Relaxed point defects in Ti4P3 (I-43d)

Each is one defect in a periodic cell, named by the atoms that it adds and removes. Nearby atoms may have rearranged, and its site needn't be the most stable one. Unless it was free, the lattice is the bulk crystal's, which may come from another functional.

One interstitial He atom (HeP24Ti32), relaxed in r2SCAN with the lattice free:
57
Lattice="7.4428 7.4259 0.0711 -0.071 7.4259 -7.4449 -7.4427 7.4258 -0.0711" pbc="T T T"
P 1.809 10.238 -7.334
Ti -0.577 18.056 -6.973
Ti 0.463 7.944 -6.94
Ti -0.589 10.62 -6.943
Ti 0.437 15.338 -6.929
P -0.052 12.979 -6.503
P -0.061 20.434 -6.538
Ti -5.139 12.52 -6.179
Ti 2.338 12.538 -6.064
Ti -2.431 13.516 -6.114
Ti 5.009 13.548 -6.028
P -2.877 11.152 -5.611
P -4.705 14.864 -5.63
P 4.615 11.165 -5.538
P 2.739 14.92 -5.502
Ti 2.263 17.388 -5.24
Ti -2.465 8.806 -5.06
Ti -2.492 16.214 -5.125
Ti 2.325 9.813 -5.014
P -0.166 16.674 -4.819
P -0.067 9.268 -4.656
Ti 0.422 14.225 -4.257
Ti 0.507 6.912 -4.225
Ti -0.552 11.64 -4.249
Ti 6.928 11.614 -4.191
P -5.608 12.062 -3.777
P -1.845 6.475 -3.742
P 1.835 12.041 -3.706
P -1.928 13.9 -3.741
He 1.834 16.417 -3.706
Ti 3.163 6.912 -3.187
Ti -3.259 11.614 -3.22
Ti 4.221 11.639 -3.163
Ti 3.248 14.225 -3.155
P 3.736 9.268 -2.756
P -3.607 9.248 -2.664
Ti -1.282 8.788 -2.358
Ti 6.134 8.806 -2.352
Ti 1.344 9.813 -2.397
Ti -6.036 9.961 -2.243
P -0.896 3.726 -1.872
P 0.932 7.438 -1.853
P -0.946 11.165 -1.874
P 0.93 14.92 -1.909
Ti -1.343 6.09 -1.369
Ti -1.339 13.548 -1.384
Ti 1.365 5.094 -1.304
Ti 1.331 12.538 -1.347
P -3.721 5.553 -0.98
P 3.731 5.582 -0.874
Ti -4.21 7.912 -0.554
Ti 3.206 7.944 -0.471
Ti -3.196 10.63 -0.509
Ti 4.258 10.619 -0.469
P 1.861 10.238 -0.077
P -1.851 8.328 -0.019
P 5.592 8.366 0.052
